Relaxed structures: Fm-3m SrF2(110) on Ia-3 Pr2O3(110)

4 cells of SrF2(110) on 1 of Pr2O3(110), with [1-11] along [1-1-1]; the film is strained by −2.9% and −2.9% in the plane and +2.6% along its normal. The learned potential PET-MAD placed the film on the substrate, for up to three pairs of terminations. DFT then relaxed up to 6 Å on each side of the interface, with the rest of the substrate held and the rest of the film rigid, and the same atoms of each slab alone.

The interface (72 F, 60 O, 40 Pr and 36 Sr atoms), relaxed in r2SCAN+rVV10:
208
Lattice="9.7133 0 0 -3.2378 9.1578 0 0 0 50.4" pbc="T T F"
Pr 4.693 0.283 6.696
O 4.085 2.521 6.714
O 0.867 4.52 6.652
O 7.062 6.357 6.843
Pr 1.647 2.365 6.93
Pr 4.906 6.928 6.913
O 2.628 7.421 6.915
Pr -1.375 4.418 7.098
O -0.674 2.063 7.178
O 2.555 0.045 7.258
Pr 1.79 5.714 8.446
O 4.281 5.608 8.646
O 5.583 8.238 8.628
O 5.569 0.909 8.709
Pr -1.758 7.761 8.749
Pr 4.701 3.24 8.842
O 7.061 3.578 8.944
O -0.553 5.709 8.932
O 2.217 3.319 8.97
Pr 7.961 1.298 9.065
O -0.776 9.086 10.547
O 2.2 6.82 10.609
Pr 4.681 6.99 10.636
O -0.521 2.432 10.779
Pr -1.594 4.591 10.847
Pr 4.858 0.016 10.86
O 7.032 6.737 10.899
O 7.283 0.047 11.147
Pr 1.812 2.179 11.063
O 4.275 2.362 11.062
Pr -1.425 7.876 12.624
O 7.006 3.417 12.696
O 4.284 5.888 12.712
O -0.531 5.571 12.794
Pr 8.288 1.419 12.862
O 2.192 3.646 12.929
Pr 1.813 5.998 12.862
O 0.886 0.876 13.027
O 0.886 8.291 13.011
Pr 4.663 3.571 13.099
O 4.124 9.149 14.529
Pr 7.9 4.716 14.607
O -2.462 7.107 14.627
O 4.013 1.982 14.746
Pr 1.619 2.289 14.844
Pr 4.857 6.868 14.844
O -0.775 2.597 14.942
O 2.462 6.63 15.062
Pr 1.813 9.021 15.082
O 5.59 4.588 15.16
Pr 8.288 1.008 16.589
O 2.352 3.703 16.661
O -0.886 5.446 16.677
O 1.046 0.933 16.759
Pr 4.663 3.16 16.827
Pr -1.813 7.739 16.827
O 0.531 8.165 16.895
O 5.945 1.162 16.993
O 5.43 7.848 16.977
Pr 1.425 5.861 17.065
O 5.7 4.51 18.494
O 8.667 2.242 18.593
Pr 1.425 2.427 18.572
O 2.707 7.003 18.712
Pr 4.857 0 18.81
Pr -1.619 4.579 18.81
O 3.769 2.155 18.908
Pr 5.051 6.731 19.048
O -2.192 6.916 19.027
O 0.775 4.648 19.125
O 1.064 1.282 20.625
Pr 5.064 3.295 20.569
O 0.525 7.996 20.647
O 5.956 0.98 20.744
Pr 8.299 1.404 20.784
Pr 1.807 6 20.823
O 7.375 3.714 20.946
O 5.42 8.217 20.871
O 4.109 5.448 20.969
Pr -1.829 8.137 21.025
O 0.913 4.561 22.518
Pr 4.674 0.128 22.575
O 4.081 2.543 22.592
O 7.225 6.573 22.706
Pr 1.675 2.301 22.752
Pr 4.797 6.84 22.84
O 2.417 7.166 22.936
O 8.971 1.984 22.996
Pr -1.423 4.438 23.026
O 2.364 0.012 23.13
Pr 1.756 5.473 24.624
O 4.181 5.469 24.636
O 5.563 0.846 24.695
O 7.093 3.461 24.747
Pr -1.819 7.751 24.686
O 5.608 8.215 24.68
Pr 4.71 3.221 24.817
Pr 7.826 1.189 24.884
O 2.234 3.172 24.858
O -0.584 5.837 24.858
F -0.878 9.088 26.623
F 2.29 6.836 26.675
Sr 4.79 6.798 26.701
F 8.934 2.147 26.794
Sr 8.091 4.565 26.788
F 7.221 6.861 26.903
Sr 1.605 9.141 26.915
Sr 1.654 2.307 27.005
F 4.08 2.264 26.983
F 5.606 4.489 26.961
F 0.857 4.556 26.972
F 4.01 9.157 27.002
F 4.015 5.764 28.939
F 0.83 1.124 29.006
F 5.631 1.102 29.009
Sr 8.09 1.102 29.025
F 2.433 3.401 29.047
F 7.344 3.411 28.971
Sr 4.887 3.452 29.027
F -0.849 5.683 28.981
Sr 1.594 5.717 28.972
Sr -1.668 7.959 28.969
F 0.78 8.031 28.956
F 5.627 7.956 28.979
F 7.286 0.006 31.093
F 8.888 2.242 31.093
Sr 1.618 2.268 31.102
F 4.063 2.295 31.103
F 5.65 4.549 31.089
F 0.823 4.589 31.075
Sr 8.097 4.561 31.071
F 2.389 6.831 31.073
F -2.423 6.875 31.075
Sr 4.838 6.853 31.06
F -0.843 9.103 31.07
Sr 1.598 9.139 31.085
F 5.64 1.101 33.175
Sr 8.085 1.125 33.175
F 0.817 1.151 33.174
F 2.402 3.39 33.175
Sr 4.848 3.414 33.175
F 7.293 3.44 33.174
F -0.836 5.679 33.175
Sr 1.61 5.704 33.175
F 4.055 5.73 33.174
Sr -1.628 7.993 33.175
F 0.817 8.019 33.174
F 5.64 7.969 33.175
F 7.293 0.006 35.269
F 8.877 2.245 35.269
Sr 1.61 2.27 35.269
F 4.055 2.296 35.269
F 5.64 4.535 35.269
F 0.817 4.585 35.269
Sr 8.085 4.559 35.269
F 2.402 6.824 35.269
Sr 4.848 6.849 35.269
F -2.421 6.875 35.269
F -0.836 9.114 35.269
Sr 1.61 9.138 35.269
F 5.64 1.101 37.364
Sr 8.085 1.125 37.363
F 0.817 1.151 37.363
F 2.402 3.39 37.364
Sr 4.848 3.414 37.363
F 7.293 3.44 37.363
F -0.836 5.679 37.364
Sr 1.61 5.704 37.363
F 4.055 5.73 37.363
Sr -1.628 7.993 37.363
F 0.817 8.019 37.363
F 5.64 7.969 37.364
Sr 1.61 2.27 39.439
Sr 8.085 4.559 39.439
Sr 4.847 6.849 39.439
Sr 1.61 9.138 39.439
F 7.297 0.011 39.467
F 8.875 2.241 39.469
F 4.059 2.3 39.467
F 5.637 4.531 39.469
F 0.821 4.59 39.467
F 2.4 6.82 39.469
F -2.416 6.879 39.467
F -0.838 9.11 39.469
F 5.64 1.099 41.528
F 0.819 1.151 41.531
F 2.403 3.389 41.528
F 7.295 3.44 41.531
F -0.835 5.678 41.528
F 4.057 5.73 41.531
F 0.819 8.019 41.531
F 5.64 7.968 41.528
Sr 8.086 1.124 41.607
Sr 4.848 3.414 41.607
Sr 1.61 5.703 41.607
Sr -1.627 7.993 41.607
Sr 1.611 2.269 43.508
Sr 8.087 4.559 43.508
Sr 4.849 6.848 43.508
Sr 1.611 9.137 43.508
F 2.442 0.01 43.642
F 4.02 2.241 43.635
F -0.795 2.299 43.642
F 0.782 4.531 43.635
F 5.68 4.589 43.642
F 7.257 6.82 43.635
F 2.442 6.878 43.642
F 4.02 9.11 43.635

The strained slab of Fm-3m SrF2(110) alone (72 F and 36 Sr atoms), relaxed in r2SCAN+rVV10:
108
Lattice="9.7133 0 0 -3.2378 9.1578 0 0 0 30.24" pbc="T T F"
F -0.792 2.299 6.749
F 5.686 4.59 6.747
F 2.446 6.876 6.749
F 2.447 0.011 6.75
F 4.024 2.241 6.751
F 0.788 4.534 6.752
F 7.262 6.82 6.75
F 4.026 9.111 6.752
Sr 1.616 2.271 6.882
Sr 8.093 4.559 6.882
Sr 4.854 6.849 6.882
Sr 1.617 9.138 6.882
Sr 8.091 1.125 8.779
Sr 4.854 3.416 8.779
Sr 1.616 5.705 8.779
Sr -1.623 7.994 8.778
F 5.645 1.102 8.86
F 0.824 1.153 8.858
F 2.409 3.391 8.86
F 7.301 3.441 8.858
F -0.829 5.681 8.86
F 4.061 5.732 8.858
F 0.824 8.021 8.859
F 5.646 7.969 8.858
F 7.301 0.01 10.923
F 8.881 2.243 10.923
F 4.063 2.3 10.925
F 5.642 4.532 10.921
F 0.825 4.589 10.923
F 2.405 6.822 10.923
F -2.412 6.878 10.925
F -0.833 9.111 10.922
Sr 1.615 2.27 10.95
Sr 8.091 4.56 10.95
Sr 4.853 6.85 10.95
Sr 1.615 9.139 10.95
F 5.644 1.101 13.026
Sr 8.09 1.125 13.026
F 0.822 1.151 13.026
F 2.407 3.39 13.026
Sr 4.853 3.415 13.026
F 7.298 3.44 13.026
F -0.831 5.68 13.026
Sr 1.615 5.704 13.026
F 4.06 5.73 13.026
Sr -1.623 7.994 13.026
F 0.822 8.02 13.026
F 5.644 7.969 13.026
F 7.298 0.006 15.12
F 8.882 2.245 15.12
Sr 1.615 2.27 15.12
F 4.06 2.296 15.12
F 5.644 4.535 15.12
F 0.822 4.585 15.12
Sr 8.09 4.559 15.12
F 2.407 6.824 15.12
Sr 4.853 6.849 15.12
F -2.416 6.875 15.12
F -0.831 9.114 15.12
Sr 1.615 9.138 15.12
F 5.644 1.101 17.215
Sr 8.09 1.125 17.215
F 0.822 1.151 17.214
F 2.407 3.39 17.215
Sr 4.853 3.415 17.215
F 7.298 3.44 17.214
F -0.831 5.68 17.215
Sr 1.615 5.704 17.215
F 4.06 5.73 17.214
Sr -1.623 7.994 17.215
F 0.822 8.02 17.214
F 5.644 7.969 17.215
F 7.302 0.011 19.318
F 8.88 2.242 19.32
Sr 1.615 2.27 19.291
F 4.064 2.3 19.318
F 5.642 4.531 19.32
F 0.826 4.59 19.318
Sr 8.09 4.56 19.291
F 2.405 6.82 19.32
Sr 4.852 6.849 19.291
F -2.412 6.879 19.318
F -0.833 9.11 19.32
Sr 1.614 9.139 19.291
F 5.645 1.099 21.38
F 0.824 1.151 21.382
F 2.407 3.389 21.38
F 7.3 3.441 21.382
F -0.83 5.678 21.38
F 4.062 5.73 21.382
F 0.824 8.02 21.382
F 5.645 7.968 21.38
Sr 8.091 1.125 21.458
Sr 4.853 3.414 21.458
Sr 1.615 5.703 21.458
Sr -1.623 7.993 21.458
Sr 1.616 2.269 23.359
Sr 8.092 4.559 23.359
Sr 4.854 6.848 23.359
Sr 1.616 9.138 23.359
F 2.447 0.01 23.493
F 4.024 2.242 23.486
F -0.791 2.299 23.493
F 0.787 4.531 23.486
F 5.685 4.589 23.493
F 7.262 6.821 23.486
F 2.447 6.878 23.493
F 4.024 9.11 23.486

The interface (72 F, 60 O, 40 Pr and 36 Sr atoms), relaxed in r2SCAN+rVV10:
208
Lattice="9.7133 0 0 -3.2378 9.1578 0 0 0 50.4" pbc="T T F"
O 5.508 0.887 6.743
Pr 1.831 5.555 6.667
O 4.161 5.484 6.842
O 5.801 8.458 6.767
Pr 4.645 3.156 6.901
Pr -1.797 7.779 6.892
O -0.451 5.91 6.963
Pr 7.79 1.261 7.086
O 2.131 3.393 7.067
O 6.869 3.48 7.173
O -0.818 9.1 8.439
Pr 4.704 6.978 8.494
O 2.193 6.778 8.585
O -0.578 2.375 8.734
Pr -1.568 4.563 8.73
O 7.086 6.776 8.817
Pr 1.596 9.155 8.797
O 4.24 2.357 9.046
O 7.221 0.102 9.071
Pr 1.749 2.193 9.051
Pr -1.449 7.882 10.626
O 7.031 3.436 10.664
O 4.31 5.918 10.656
Pr 8.248 1.405 10.824
O -0.545 5.603 10.767
Pr 1.805 5.985 10.837
O 2.204 3.648 10.915
O 0.868 0.888 10.984
Pr 4.689 3.571 11.045
O 0.865 8.288 10.974
O 4.124 9.149 12.527
Pr 7.9 4.716 12.605
O -2.462 7.107 12.625
O 4.013 1.982 12.745
Pr 1.619 2.289 12.843
Pr 4.857 6.868 12.843
O -0.775 2.597 12.941
O 2.462 6.63 13.06
Pr 1.813 9.021 13.08
O 5.59 4.588 13.158
Pr 8.288 1.008 14.588
O 2.352 3.703 14.66
O -0.886 5.446 14.676
O 1.046 0.933 14.758
Pr 4.663 3.16 14.825
Pr -1.813 7.739 14.825
O 0.531 8.165 14.893
O 5.945 1.162 14.991
O 5.43 7.848 14.975
Pr 1.425 5.861 15.063
O 5.7 4.51 16.493
O 8.667 2.242 16.591
Pr 1.425 2.427 16.57
O 2.707 7.003 16.71
Pr 4.857 0 16.808
Pr -1.619 4.579 16.808
O 3.769 2.155 16.906
Pr 5.051 6.731 17.046
O -2.192 6.916 17.026
O 0.775 4.648 17.124
O 1.046 1.309 18.641
Pr 5.051 3.297 18.553
O 0.531 7.996 18.625
O 5.945 0.993 18.723
Pr 8.288 1.419 18.791
Pr 1.813 5.998 18.791
O 7.361 3.712 18.941
O 5.43 8.225 18.859
O 4.124 5.455 18.957
Pr -1.813 8.15 19.029
Pr 4.648 0.142 20.55
O 3.999 2.531 20.544
O 0.879 4.587 20.462
O 7.261 6.557 20.695
Pr 1.608 2.297 20.758
Pr 4.865 6.865 20.797
O 2.473 7.192 20.88
O 8.932 2.049 20.985
Pr -1.413 4.437 20.998
O 2.337 0.012 21.121
O 5.526 0.864 22.645
Pr 1.844 5.635 22.561
O 5.597 8.252 22.643
Pr 4.64 3.175 22.744
O 4.276 5.529 22.72
O 7.004 3.582 22.845
Pr -1.817 7.716 22.82
O 2.151 3.281 22.893
Pr 7.874 1.254 23.004
O -0.517 5.704 22.955
O -0.856 9.089 24.526
Pr -1.603 4.553 24.648
O 2.182 6.807 24.604
Pr 4.678 7.049 24.594
O -0.56 2.39 24.675
Pr 4.874 0.037 24.825
O 6.971 6.559 24.782
O 7.195 0.048 24.905
Pr 1.793 2.106 24.869
O 4.183 2.381 24.878
F 7.185 3.554 26.741
F -0.651 5.562 26.709
F 4.17 5.715 26.701
Sr -1.686 7.887 26.659
Sr 8.126 1.187 26.792
F 2.269 3.481 26.818
F 0.9 1.09 26.936
Sr 1.727 5.874 26.857
F 5.602 8.011 26.876
F 0.772 8.095 26.919
F 5.625 1.105 26.985
Sr 4.785 3.376 26.972
F 8.867 2.302 28.936
Sr -1.596 4.592 28.922
F -2.36 6.876 28.881
F 2.469 6.862 28.94
Sr 4.908 6.908 28.934
Sr 4.842 0.006 29.012
F 7.308 0.044 28.985
Sr 1.581 2.276 28.995
F 4.011 2.333 29.002
F 0.853 4.638 28.954
F 5.657 4.572 28.979
F -0.829 9.138 28.994
Sr 8.087 1.155 31.044
F 7.312 3.477 31.033
F -0.826 5.699 31.03
Sr 1.629 5.727 31.049
F 4.072 5.771 31.041
Sr -1.61 8.016 31.03
F 5.667 7.989 31.036
F 5.64 1.145 31.068
F 0.812 1.178 31.063
F 2.409 3.417 31.062
Sr 4.862 3.461 31.068
F 0.839 8.028 31.071
Sr 4.861 0.01 33.139
F 7.306 0.036 33.139
Sr 1.623 2.299 33.139
F 4.068 2.325 33.139
F 8.89 2.275 33.139
Sr -1.615 4.589 33.139
F 0.83 4.615 33.139
F 5.653 4.564 33.139
F -2.408 6.904 33.139
F 2.415 6.854 33.139
Sr 4.861 6.878 33.139
F -0.823 9.143 33.139
F 5.653 1.13 35.234
F 0.83 1.181 35.233
Sr 8.098 1.155 35.233
F 2.415 3.42 35.234
Sr 4.861 3.444 35.233
F 7.306 3.47 35.233
F -0.823 5.709 35.234
Sr 1.623 5.734 35.233
F 4.068 5.759 35.233
Sr -1.615 8.023 35.233
F 0.83 8.049 35.233
F 5.653 7.998 35.234
Sr 4.861 0.01 37.328
F 7.306 0.036 37.328
Sr 1.623 2.299 37.328
F 4.068 2.325 37.328
F 8.89 2.275 37.328
Sr -1.615 4.589 37.328
F 0.83 4.615 37.328
F 5.653 4.564 37.328
F -2.408 6.904 37.328
F 2.415 6.854 37.328
Sr 4.861 6.878 37.328
F -0.823 9.143 37.328
F 5.65 1.126 39.433
F 0.834 1.185 39.431
Sr 8.098 1.155 39.404
F 2.413 3.416 39.433
Sr 4.86 3.444 39.404
F 7.31 3.474 39.431
F -0.825 5.705 39.433
Sr 1.623 5.734 39.404
F 4.072 5.764 39.431
Sr -1.615 8.023 39.404
F 5.65 7.995 39.433
F 0.834 8.053 39.431
F 7.308 0.036 41.495
F 4.07 2.325 41.495
F 8.891 2.274 41.493
F 0.832 4.615 41.495
F 5.653 4.563 41.493
F -2.405 6.904 41.495
F 2.415 6.853 41.493
F -0.822 9.142 41.493
Sr 4.861 0.009 41.571
Sr 1.623 2.299 41.571
Sr -1.615 4.588 41.571
Sr 4.861 6.878 41.571
Sr 8.1 1.154 43.472
Sr 4.862 3.443 43.472
Sr 1.624 5.733 43.472
Sr -1.614 8.022 43.472
F 0.795 1.126 43.6
F 5.693 1.184 43.607
F 7.27 3.416 43.6
F 2.455 3.473 43.607
F 4.033 5.705 43.6
F -0.783 5.763 43.607
F 0.795 7.995 43.6
F 5.693 8.052 43.607
